Crystal record: Fr3Cs3H2F4 (C2/m)

This crystal was built from Fr3HF2 (P-3m1; itself a constructed crystal) by replacing 50% of the Fr by Cs in an ordered pattern.

Method
We optimised the atoms and lattice with plane-wave r2SCAN in our DFT code, keeping the symmetry. We then ran the hybrid HSE06 (our DFT code) on the result. For comparison we relaxed it with PBEsol (our DFT code) and the machine-learned potential PET-MAD-S 1.6.

Computing times, on virtual CPUs of a shared AMD EPYC server
Method | k-points | One run
r2SCAN (our DFT code) | 6×6×6 | 1.7 min on 2 CPUs
PBEsol (our DFT code) | 6×6×6 | 2 min on 1 CPU
r2SCAN+D3(BJ)-ATM (our DFT code) | 6×6×6 | 95 s on 2 CPUs
HLE17 (VASP) | 6×6×6 | not given
HISS (our DFT code) | 3×3×3 | 1.7 min on 2 CPUs
HSE06 (our DFT code) | 3×3×3 | 92 s on 2 CPUs
PET-MAD-S 1.6 | n/a | under 1 s on 1 CPU
One run is the wall time to compute the 12-atom cell from scratch, at fixed geometry with those k-points, plus any analysis of its bands, orbitals and charges, which differs between methods.

Structure
data_Fr3Cs3H2F4
_symmetry_space_group_name_H-M 'C2/m'
_symmetry_Int_Tables_number 12
_cell_length_a 22.815
_cell_length_b 4.371
_cell_length_c 7.563
_cell_angle_alpha 90
_cell_angle_beta 109.32
_cell_angle_gamma 90
loop_
_atom_site_label
_atom_site_fract_x
_atom_site_fract_y
_atom_site_fract_z
H1 0.2522 0 0.243
F1 0.4204 0 0.0849
F2 0.0812 0 0.4124
Cs1 0 0 0
Fr1 0 0.5 0.5
Cs2 0.1591 0 0.8278
Fr2 0.6623 0 0.3266

Properties
Property | r2SCAN | HSE06 | PBEsol | PET-MAD-S 1.6
Band gap (eV) | 3.28 | 3.86 | 2.74 | n/a
Formation energy (eV/atom) | −1.949 | n/a | −1.788 | −1.920
Volume per atom (Å³) | 29.65 | n/a | 28.51 | 29.92
Mean static permittivity | 9.2 | n/a | 10.6 | n/a
Bulk modulus (GPa) | n/a | n/a | 18 | 18
Harmonic-mean electron mass (m_e) | 0.442 | n/a | 0.420 | n/a
Harmonic-mean hole mass (m_e) | 8.17 | n/a | 6.93 | n/a

In r2SCAN the gap is indirect; the valence edge is mainly H s; the conduction edge is mainly Fr s and Cs s.

Stability
At 0 K, r2SCAN finds no imaginary vibration at the zone centre.